Relaxed point defects in Ag4HgGe2S7 (Cc)

Each is one defect in a periodic cell, named by the atoms that it adds and removes. Nearby atoms may have rearranged, and its site needn't be the most stable one. Unless it was free, the lattice is the bulk crystal's, which may come from another functional.

One S vacancy (Ag24Ge12Hg6S41), relaxed in r2SCAN:
83
Lattice="-0.5418 0 10.571 8.8105 -10.2268 0.0219 16.5375 0 21.1857" pbc="T T T"
Ge 2.313 -1.16 2.157
S 5.416 -4.331 2.538
S 7.567 -8.651 4.466
Ag 4.625 -5.639 4.684
Ag 3.496 -2.19 5.927
S 6.488 -5.587 6.387
S 1.66 -0.642 6.733
Ge 11.05 -8.728 7.032
Hg 7.231 -8.069 7.073
S 5.147 -2.431 7.844
Ge 5.698 -4.566 8.189
S 9.345 -7.909 8.363
S 12.601 -9.001 8.876
Ag 9.42 -5.319 9.038
S 7.103 -4.834 9.876
Ag 4.354 -1.101 9.96
Ag 8.473 -9.28 10.436
Ag 8.31 -2.688 10.454
S 2.241 -2.152 10.836
S 11.082 -5.741 10.936
Ag 11.948 -8.143 11.183
S 6.271 -1.239 11.62
S 10.095 -2.583 12.266
Hg 15.676 -9.069 12.411
S 10.057 -9.266 12.488
Hg 6.911 -5.758 12.49
Ge 10.597 -4.658 12.769
S 13.596 -7.801 13.209
Ge 14.198 -5.666 13.522
Ge 5.457 -2.207 13.457
S 17.747 -8.983 13.853
S 8.971 -5.681 13.949
Ag 9.27 -1.325 14.249
S 3.578 -1.112 14.222
S 12.298 -4.696 14.388
Ag 9.787 -8.094 14.782
S 15.718 -5.393 15.104
S 6.965 -2.007 15.071
Ag 12.948 -2.299 15.236
Ag 12.499 -8.756 15.451
Ag 16.692 -7.614 15.857
Ag 7.921 -4.207 15.904
S 10.916 -1.127 16.161
Ag 20.486 -8.93 16.52
Ag 11.388 -6.345 16.482
S 14.645 -8.974 16.907
S 14.842 -2.099 16.945
S 9.886 -4.361 17.514
S 18.562 -7.652 17.573
Hg 15.386 -4.563 17.638
Hg 6.659 -1.15 17.565
Ge 10.376 -2.255 17.946
S 13.31 -5.897 18.301
S 22.208 -9.25 18.414
Ge 13.965 -7.979 18.79
Ge 14.001 -1.143 18.767
S 17.448 -4.461 19.099
S 8.687 -1.241 19.059
S 12.128 -2.236 19.535
Ag 17.747 -8.865 19.607
S 15.445 -8.169 20.416
S 15.525 -1.274 20.388
Ag 21.425 -7.948 20.549
Ag 12.571 -4.663 20.47
Ag 16.546 -5.963 21.022
S 19.415 -9.146 21.483
Ag 20.266 -4.485 21.82
Ag 11.51 -1.267 21.875
S 23.349 -8.072 22.211
S 14.42 -4.701 22.236
S 18.381 -5.935 22.777
Hg 15.257 -2.299 22.803
Ge 18.882 -8.013 23.272
S 13.236 -0.959 23.736
Ge 22.593 -9.049 24.071
S 17.191 -2.225 24.417
S 20.671 -7.981 24.809
Ag 17.49 -4.842 24.818
Ag 16.281 -0.636 26.296
S 19.097 -4.512 26.749
Ge 18.547 -5.563 28.583
Ag 17.285 -1.753 29.946
S 20.313 -5.6 30.13

Ga in place of one Ge atom (Ag24GaGe11Hg6S42, charge +1), relaxed in r2SCAN:
84
Lattice="-0.5418 0 10.571 8.8105 -10.2268 0.0219 8.8105 10.2268 0.0219" pbc="T T T"
Ag 8.587 -9.609 0.118
S 11.64 -5.753 0.295
S 2.875 -2.341 0.346
S 11.694 1.074 0.36
Ag 12.534 -1.319 0.624
Ag 3.719 2.105 0.633
Ag 12.575 5.499 0.634
S 6.819 -1.222 1.051
S 15.581 2.197 1.116
S 6.817 5.606 1.083
S 10.588 -2.573 1.645
S 1.766 0.845 1.615
S 10.636 4.263 1.671
Hg 7.516 1.212 1.809
Hg 7.465 -5.656 1.933
Hg 7.43 7.965 2.006
Ge 11.128 -4.644 2.125
Ge 2.332 -1.211 2.139
Ge 11.137 2.182 2.156
S 5.396 -4.333 2.53
S 5.414 2.469 2.494
S 14.166 -0.935 2.567
Ge 6.014 -2.21 2.869
Ge 14.761 1.189 2.926
Ge 5.992 4.586 2.88
S 9.528 -5.689 3.305
S 9.505 1.15 3.303
S 9.545 7.971 3.359
S 12.917 -4.547 3.621
S 4.142 -1.088 3.641
Ag 9.709 -8.367 3.729
Ag 9.757 -1.511 3.727
S 12.904 2.296 3.695
Ag 9.679 5.272 3.693
S 7.399 -8.792 4.552
S 7.42 -1.952 4.556
S 7.389 4.852 4.575
Ag 4.58 -5.531 4.7
Ag 13.43 -2.23 4.728
Ag 4.766 1.266 4.692
Ag 8.586 -4.096 5.122
Ag 8.56 2.701 5.149
Ag 8.535 9.46 5.108
S 2.654 2.357 5.418
S 11.379 -1.096 5.605
S 11.279 5.74 5.601
Ag 3.905 -2.488 5.681
Ag 12.335 -5.531 5.914
Ag 12.277 1.27 5.933
S 6.545 -5.482 6.315
S 15.334 -2.132 6.37
S 6.604 1.298 6.373
S 10.356 -4.286 6.92
S 10.343 2.551 6.946
Hg 6.975 -7.833 7.046
Hg 7.157 5.721 7.148
Hg 7.236 -1.062 7.151
Ga 2.417 1.386 7.322
Ge 10.866 -2.202 7.414
S 0.879 -0.329 7.361
Ge 10.854 4.621 7.435
S 5.145 -2.415 7.84
S 13.868 0.942 7.914
S 5.134 4.364 7.857
Ge 5.717 -4.549 8.178
Ge 14.512 -1.173 8.211
Ge 5.81 2.27 8.219
S 9.039 -8.738 8.338
S 9.234 -1.227 8.619
S 9.207 5.617 8.591
S 12.636 -2.285 8.929
S 12.652 4.569 8.931
S 3.951 1.157 8.961
Ag 9.585 1.411 9
Ag 9.522 -4.941 9.134
Ag 9.422 8.111 9.148
S 7.141 -4.938 9.82
S 7.284 1.989 9.838
S 7.071 8.685 9.881
Ag 4.35 -1.196 10.012
Ag 13.143 2.289 10.042
Ag 4.364 5.632 10.016
Ag 8.137 -2.7 10.537
Ag 8.237 4.198 10.535

Ga in place of one Ge atom (Ag24GaGe11Hg6S42, atomic moments summing to 0.8 μB), relaxed in r2SCAN:
84
Lattice="-0.5418 0 10.571 8.8105 -10.2268 0.0219 8.8105 10.2268 0.0219" pbc="T T T"
S 11.667 -5.714 0.33
S 2.866 -2.288 0.309
S 11.672 1.103 0.332
Ag 12.532 -1.276 0.641
Ag 3.707 2.132 0.635
Ag 12.529 5.558 0.64
S 6.807 -1.267 1.082
S 15.612 2.137 1.083
S 6.805 5.562 1.072
S 10.599 -2.535 1.689
S 1.764 0.871 1.674
S 10.604 4.289 1.689
Hg 7.442 -5.695 1.828
Hg 7.448 1.149 1.811
Hg 7.439 7.964 1.85
Ge 11.128 -4.615 2.143
Ge 2.319 -1.21 2.133
Ge 11.124 2.199 2.144
S 5.378 -4.371 2.538
S 5.379 2.457 2.55
S 14.183 -0.957 2.57
Ge 5.982 -2.253 2.899
Ge 14.791 1.164 2.912
Ge 5.981 4.577 2.895
S 9.491 -5.667 3.274
S 9.484 1.173 3.291
S 9.495 7.98 3.29
S 12.909 -4.557 3.668
S 4.097 -1.159 3.662
S 12.904 2.251 3.671
Ag 9.789 -8.322 3.802
Ag 9.716 -1.472 3.751
Ag 9.744 5.339 3.765
S 7.418 -8.776 4.547
S 7.412 -2.011 4.574
S 7.411 4.853 4.562
Ag 4.644 -5.646 4.69
Ag 13.448 -2.238 4.727
Ag 4.64 1.181 4.713
Ag 8.528 -4.196 5.183
Ag 8.508 2.673 5.19
Ag 8.556 9.527 5.195
S 11.39 -1.118 5.603
S 2.612 2.324 5.573
S 11.409 5.703 5.61
Ag 12.239 -5.563 5.934
Ag 3.395 -2.135 5.922
Ag 12.251 1.257 5.928
S 6.524 -5.573 6.36
S 15.347 -2.144 6.376
S 6.527 1.279 6.386
S 1.493 -0.886 6.941
S 10.318 -4.299 6.975
S 10.325 2.543 6.953
Hg 7.148 -1.115 7.142
Hg 7.219 -7.97 7.181
Hg 7.165 5.696 7.159
Ge 10.851 -2.207 7.423
Ga 2.051 1.223 7.427
Ge 10.864 4.613 7.43
S 5.09 -2.45 7.828
S 13.916 0.957 7.834
S 5.115 4.364 7.833
Ge 5.71 -4.567 8.169
Ge 14.518 -1.157 8.192
Ge 5.697 2.237 8.232
S 9.207 -7.958 8.625
S 9.22 -1.174 8.572
S 9.242 5.673 8.571
S 12.635 -2.259 8.946
Ag 9.453 -5.371 9.04
S 3.852 1.16 8.973
Ag 9.502 1.452 9.014
S 12.64 4.561 8.957
Ag 9.502 8.321 9.035
S 7.134 -4.805 9.846
S 7.206 2.015 9.85
S 7.15 8.784 9.832
Ag 4.38 -1.152 9.985
Ag 13.181 2.215 9.99
Ag 4.365 5.629 9.983
Ag 8.265 -9.489 10.453
Ag 8.261 -2.648 10.481
Ag 8.27 4.201 10.476

Ga in place of one Ge atom (Ag24GaGe11Hg6S42, charge -1), relaxed in r2SCAN:
84
Lattice="-0.5418 0 10.571 8.8105 -10.2268 0.0219 8.8105 10.2268 0.0219" pbc="T T T"
S 11.671 -5.723 0.335
S 2.84 -2.328 0.309
S 11.691 1.093 0.332
Ag 3.737 2.122 0.624
Ag 12.541 5.526 0.637
Ag 12.528 -1.296 0.656
S 6.797 -1.262 1.064
S 15.626 2.139 1.094
S 6.799 5.547 1.064
S 10.583 -2.551 1.689
S 1.784 0.85 1.666
Hg 7.502 1.208 1.728
S 10.604 4.267 1.68
Hg 7.453 -5.685 1.871
Hg 7.442 7.918 1.871
Ge 11.13 -4.627 2.145
Ge 2.316 -1.229 2.124
Ge 11.122 2.184 2.139
S 5.376 -4.381 2.538
S 14.191 -0.963 2.578
S 5.387 2.443 2.555
Ge 5.99 -2.254 2.876
Ge 14.792 1.16 2.913
Ge 5.983 4.56 2.892
S 9.511 -5.682 3.298
S 9.486 1.161 3.284
S 9.498 7.965 3.307
S 4.096 -1.175 3.643
S 12.91 -4.56 3.663
S 12.91 2.25 3.667
Ag 9.766 -8.351 3.791
Ag 9.703 -1.497 3.768
Ag 9.745 5.294 3.769
S 7.408 -8.769 4.558
S 7.385 -2.015 4.568
S 7.402 4.87 4.561
Ag 4.635 -5.646 4.706
Ag 4.628 1.147 4.714
Ag 13.453 -2.24 4.752
Ag 8.526 -4.166 5.17
Ag 8.496 2.671 5.179
Ag 8.516 9.507 5.168
S 11.388 -1.106 5.608
S 2.589 2.304 5.618
S 11.406 5.729 5.614
Ag 12.281 -5.532 5.923
Ag 3.466 -2.115 5.937
Ag 12.26 1.275 5.93
S 6.554 1.286 6.307
S 6.536 -5.567 6.359
S 15.365 -2.147 6.389
S 1.497 -0.863 6.929
S 10.32 -4.273 6.954
S 10.329 2.555 6.951
Hg 7.189 -7.962 7.159
Hg 7.161 -0.987 7.153
Hg 7.134 5.639 7.217
Ge 10.842 -2.196 7.43
Ge 2.072 1.199 7.444
Ge 10.855 4.63 7.424
S 5.146 -2.444 7.84
S 5.074 4.412 7.825
S 13.917 0.96 7.852
Ge 5.723 -4.565 8.175
Ge 14.521 -1.165 8.194
Ga 5.709 2.263 8.173
S 9.228 -7.975 8.589
S 9.227 -1.176 8.599
S 9.245 5.677 8.581
S 12.631 -2.242 8.949
S 3.808 1.135 8.938
S 12.647 4.565 8.943
Ag 9.491 -5.311 9.046
Ag 9.496 1.481 9.027
Ag 9.467 8.33 9.04
S 7.148 -4.867 9.846
S 7.196 1.962 9.854
S 7.129 8.79 9.854
Ag 4.346 -1.171 9.993
Ag 13.183 2.246 10.013
Ag 4.363 5.626 9.969
Ag 8.272 -9.5 10.459
Ag 8.23 -2.674 10.476
Ag 8.255 4.145 10.454

One Hg vacancy (Ag24Ge12Hg5S42), relaxed in r2SCAN:
83
Lattice="-0.5418 0 10.571 8.8105 -10.2268 0.0219 16.5375 0 21.1857" pbc="T T T"
Ge 2.374 -1.202 2.149
S 5.385 -4.355 2.578
Ag 9.781 -8.274 3.677
S 7.466 -8.824 4.537
Ag 4.625 -5.644 4.702
Ag 3.458 -2.213 5.956
S 6.5 -5.6 6.395
S 1.512 -0.903 6.955
Hg 7.161 -8.033 7.085
Ge 10.873 -9.049 7.43
S 5.15 -2.446 7.849
Ge 5.714 -4.57 8.206
S 9.202 -8.017 8.534
S 12.624 -9.075 8.936
Ag 9.5 -5.445 9.057
S 7.201 -4.762 9.841
Ag 4.5 -1.198 10.04
Ag 8.305 -9.478 10.516
Ag 8.062 -2.472 10.647
S 11.148 -5.718 10.938
S 2.367 -2.268 10.878
Ag 12.212 -8.034 11.291
S 6.254 -1.07 11.784
S 10.166 -9.345 12.219
S 10.037 -2.53 12.277
Hg 6.881 -5.631 12.356
Ge 10.593 -4.609 12.747
S 13.935 -7.821 13.075
Ge 14.253 -5.712 13.494
Ge 5.459 -2.209 13.456
S 17.59 -8.964 13.663
S 8.93 -5.663 13.831
Ag 9.108 -1.152 14.182
S 12.371 -4.559 14.254
S 3.563 -1.162 14.281
Ag 12.964 -8.809 15.131
S 6.946 -2.131 15.126
S 15.699 -5.371 15.157
Ag 12.86 -2.194 15.298
Ag 16.91 -7.59 15.661
Ag 7.983 -4.32 15.836
S 10.847 -7.97 16.163
S 10.764 -1.134 16.167
Ag 20.442 -8.99 16.518
Ag 11.695 -5.592 16.496
S 14.786 -8.938 16.898
S 14.763 -2.172 16.963
Hg 6.659 -1.105 17.538
S 18.54 -7.718 17.625
S 9.801 -4.295 17.586
Hg 15.456 -4.59 17.71
Ge 10.274 -2.188 18.023
S 22.164 -9.29 18.426
S 13.378 -5.876 18.401
Ge 14.014 -7.997 18.763
Ge 13.961 -1.176 18.783
S 8.609 -1.188 19.147
S 17.467 -4.614 19.207
S 12.072 -2.247 19.546
Ag 17.552 -8.746 19.714
S 15.415 -1.404 20.436
S 15.238 -8.317 20.526
Ag 21.48 -8.03 20.603
Ag 12.659 -4.617 20.552
Ag 16.445 -6.201 21.131
S 19.381 -9.085 21.456
Ag 11.399 -1.217 21.816
Ag 20.261 -4.641 21.851
S 23.362 -8.08 22.274
S 14.526 -4.663 22.254
S 18.343 -5.951 22.813
Hg 15.164 -2.299 23.016
Ge 18.798 -8.061 23.313
S 13.121 -0.95 23.713
Ge 22.515 -9.052 24.092
S 17.241 -2.234 24.431
S 20.631 -7.986 24.836
Ag 17.477 -4.897 24.874
Ag 16.229 -0.81 26.384
S 19.086 -4.563 26.8
Ge 18.565 -5.637 28.632
S 20.366 -5.666 30.148
Ag 17.212 -1.979 30.231

One interstitial H atom (Ag24Ge12HHg6S42, charge +1), loosely relaxed in r2SCAN:
85
Lattice="-0.5418 0 10.571 8.8105 -10.2268 0.0219 8.8105 10.2268 0.0219" pbc="T T T"
S 11.682 1.135 0.203
S 11.638 -5.741 0.345
S 2.857 -2.317 0.305
Ag 12.501 -1.237 0.636
Ag 3.681 2.104 0.639
Ag 12.505 5.527 0.691
S 6.791 -1.273 1.071
S 15.653 2.127 1.092
S 6.813 5.555 1.136
S 10.603 -2.565 1.658
S 1.76 0.851 1.671
S 10.567 4.26 1.706
Hg 7.445 -5.712 1.867
Hg 7.414 1.122 1.907
Hg 7.393 7.994 1.868
Ge 11.16 2.175 2.049
Ge 2.291 -1.228 2.113
Ge 11.115 -4.641 2.159
S 5.357 2.431 2.542
S 5.383 -4.387 2.583
S 14.147 -0.948 2.561
Ge 5.946 -2.259 2.878
Ge 14.788 1.163 2.904
Ge 5.983 4.545 2.934
S 9.573 1.037 3.157
S 9.467 -5.612 3.347
S 9.454 7.991 3.293
S 4.062 -1.184 3.65
S 12.907 2.271 3.612
S 12.903 -4.589 3.689
Ag 9.658 5.462 3.718
Ag 9.723 -8.282 3.754
Ag 9.866 -1.617 3.805
S 7.426 -1.791 4.493
S 7.398 -8.792 4.556
Ag 4.499 1.149 4.626
Ag 13.418 -2.26 4.71
S 7.388 4.677 4.652
Ag 9.108 2.822 4.821
Ag 13.407 4.564 4.766
Ag 8.513 -3.993 5.186
Ag 8.516 9.5 5.185
S 2.545 2.351 5.61
S 11.348 5.701 5.616
S 11.428 -1.057 5.653
Ag 3.418 -2.152 5.913
Ag 12.297 1.352 5.897
H 6.839 2.504 5.89
Ag 12.24 -5.512 5.974
S 6.519 -5.529 6.358
S 15.333 -2.141 6.352
S 6.355 1.316 6.419
S 1.504 -0.854 6.939
S 10.298 -4.227 6.972
S 10.321 2.541 6.977
Hg 7.192 -7.927 7.119
Hg 7.396 -1.801 7.116
Hg 7.19 5.769 7.203
Ge 2.003 1.231 7.404
Ge 10.829 4.625 7.449
Ge 10.903 -2.167 7.46
S 5.094 -2.474 7.808
S 13.938 0.961 7.824
S 5.07 4.474 7.89
Ge 5.65 -4.619 8.198
Ge 14.533 -1.153 8.187
Ge 5.59 2.362 8.293
S 9.202 -7.969 8.6
S 9.227 -1.138 8.585
S 9.223 5.654 8.631
S 3.787 1.144 8.939
S 12.658 -2.25 8.964
Ag 9.355 1.523 9.026
S 12.599 4.538 8.987
Ag 9.463 -5.302 9.05
Ag 9.48 8.347 9.054
S 7.112 -4.854 9.845
S 7.136 8.753 9.835
S 7.072 1.996 9.879
Ag 4.363 -1.196 9.977
Ag 13.257 2.197 9.992
Ag 13.15 -4.557 10.129
Ag 8.261 -9.535 10.45
Ag 8.221 -2.686 10.498
Ag 8.224 4.145 10.504

One interstitial H atom (Ag24Ge12HHg6S42, charge -1), loosely relaxed in r2SCAN:
85
Lattice="-0.5418 0 10.571 8.8105 -10.2268 0.0219 8.8105 10.2268 0.0219" pbc="T T T"
S 2.837 -2.27 0.29
S 11.682 1.153 0.253
S 11.65 -5.662 0.355
Ag 12.477 5.564 0.572
Ag 12.482 -1.237 0.697
Ag 3.703 2.206 0.734
S 6.77 -1.208 1.083
S 15.625 2.156 1.093
S 6.799 5.605 1.119
S 10.545 -2.515 1.706
S 1.767 0.861 1.705
Hg 7.534 1.346 1.674
S 10.582 4.301 1.667
Hg 7.441 -5.668 1.907
Hg 7.425 7.969 1.953
Ge 2.318 -1.219 2.136
Ge 11.148 2.22 2.082
Ge 11.1 -4.586 2.17
S 5.316 -4.414 2.45
S 14.168 -0.927 2.603
S 5.392 2.503 2.612
Ge 5.972 -2.307 2.829
Ge 14.795 1.193 2.918
Ge 5.965 4.618 2.941
S 9.519 1.213 3.234
S 9.521 -5.743 3.274
S 9.505 7.983 3.332
S 4.107 -1.192 3.634
S 12.908 2.29 3.639
S 12.88 -4.501 3.687
Ag 9.64 -1.415 3.763
Ag 9.718 5.292 3.774
Ag 9.826 -8.406 3.882
S 7.419 -2.35 4.491
H 7.426 0.158 4.545
S 7.412 -8.728 4.56
S 7.359 4.986 4.617
Ag 4.621 -5.592 4.669
Ag 13.417 -2.184 4.805
Ag 4.583 1.201 4.789
Ag 8.596 2.87 5.107
Ag 8.551 -4.438 5.249
Ag 8.522 9.546 5.189
S 11.327 -1.062 5.61
S 6.933 0.905 5.582
S 11.394 5.767 5.607
S 2.617 2.362 5.694
Ag 3.444 -2.07 5.943
Ag 12.208 1.317 5.898
Ag 12.323 -5.435 5.975
S 6.472 -5.589 6.376
S 15.347 -2.105 6.41
S 10.319 -4.228 7.007
Hg 7.193 -1.131 7.046
S 1.496 -0.812 6.966
S 10.297 2.601 6.965
Hg 7.168 -7.98 7.184
Hg 7.077 5.692 7.346
Ge 10.837 4.679 7.42
Ge 10.806 -2.134 7.451
Ge 2.06 1.247 7.516
S 5.13 -2.401 7.842
S 13.873 0.998 7.824
Ge 5.674 2.324 7.958
S 4.981 4.576 7.98
Ge 5.705 -4.536 8.181
Ge 14.49 -1.115 8.2
S 9.184 -7.935 8.619
S 9.171 -1.132 8.613
S 9.244 5.732 8.595
S 12.629 4.594 8.928
S 12.586 -2.151 8.966
S 3.75 1.254 9.035
Ag 9.364 1.554 9.031
Ag 9.458 -5.282 9.073
Ag 9.409 8.416 9.079
S 7.068 2.034 9.832
S 7.118 -4.824 9.856
S 15.88 -1.405 9.901
Ag 4.332 -1.057 9.992
Ag 13.21 2.278 9.999
Ag 13.13 -4.442 10.136
Ag 8.229 4.156 10.444
Ag 8.269 -9.499 10.488
Ag 8.168 -2.618 10.515

One interstitial H atom (Ag24Ge12HHg6S42, atomic moments summing to 0.7 μB), loosely relaxed in r2SCAN:
85
Lattice="-0.5418 0 10.571 8.8105 -10.2268 0.0219 8.8105 10.2268 0.0219" pbc="T T T"
S 11.675 1.138 0.246
S 11.684 -5.67 0.339
S 2.842 -2.265 0.292
Ag 12.479 5.571 0.587
Ag 12.505 -1.244 0.67
Ag 3.649 2.187 0.789
S 6.782 -1.244 1.044
S 15.621 2.162 1.092
S 6.796 5.586 1.101
S 10.578 4.289 1.646
S 10.575 -2.528 1.684
S 1.73 0.858 1.69
Hg 7.452 1.21 1.745
Hg 7.426 -5.665 1.906
Hg 7.452 7.968 1.934
Ge 2.329 -1.207 2.138
Ge 11.144 2.211 2.072
Ge 11.115 -4.6 2.16
S 5.314 -4.392 2.472
S 14.184 -0.942 2.569
S 5.387 2.474 2.627
Ge 5.969 -2.287 2.839
Ge 14.793 1.181 2.908
Ge 5.969 4.604 2.927
S 9.501 1.206 3.217
S 9.518 -5.725 3.266
S 9.522 7.98 3.325
S 4.135 -1.114 3.618
S 12.899 2.272 3.632
S 12.892 -4.522 3.686
Ag 9.687 -1.409 3.726
Ag 9.756 5.307 3.751
Ag 9.783 -8.379 3.851
S 7.435 -2.246 4.49
S 7.401 -8.758 4.563
S 7.389 4.967 4.586
Ag 4.614 -5.619 4.672
H 7.33 0.231 4.737
Ag 13.427 -2.174 4.759
Ag 4.68 1.326 4.981
Ag 8.65 2.866 5.084
Ag 8.551 -4.364 5.221
Ag 8.533 9.523 5.179
S 11.343 -1.068 5.598
S 11.397 5.766 5.607
S 2.588 2.361 5.668
S 6.96 0.975 5.823
Ag 3.435 -2.062 5.872
Ag 12.21 1.313 5.901
Ag 12.263 -5.439 5.969
S 6.485 -5.565 6.36
S 15.346 -2.111 6.382
S 10.3 -4.232 7.014
S 1.507 -0.82 6.965
S 10.307 2.599 6.97
Hg 7.192 -1.234 7.118
Hg 7.148 -7.947 7.16
Hg 7.132 5.71 7.234
Ge 10.821 -2.141 7.432
Ge 10.847 4.676 7.421
Ge 2.01 1.254 7.481
S 5.087 -2.426 7.812
S 13.883 0.989 7.82
S 4.998 4.563 7.941
Ge 5.695 -4.551 8.179
Ge 14.511 -1.118 8.186
Ge 5.552 2.378 8.184
S 9.168 -7.934 8.612
S 9.203 -1.132 8.611
S 9.233 5.723 8.584
S 12.606 -2.165 8.942
S 12.625 4.586 8.939
Ag 9.378 1.543 9.032
Ag 9.451 -5.278 9.099
S 3.713 1.239 9.058
Ag 9.42 8.402 9.07
S 7.066 2.045 9.817
S 7.107 -4.83 9.856
S 7.082 8.801 9.863
Ag 4.342 -1.111 9.959
Ag 13.21 2.262 9.993
Ag 13.128 -4.371 10.116
Ag 8.235 4.18 10.426
Ag 8.227 -9.493 10.47
Ag 8.214 -2.655 10.492
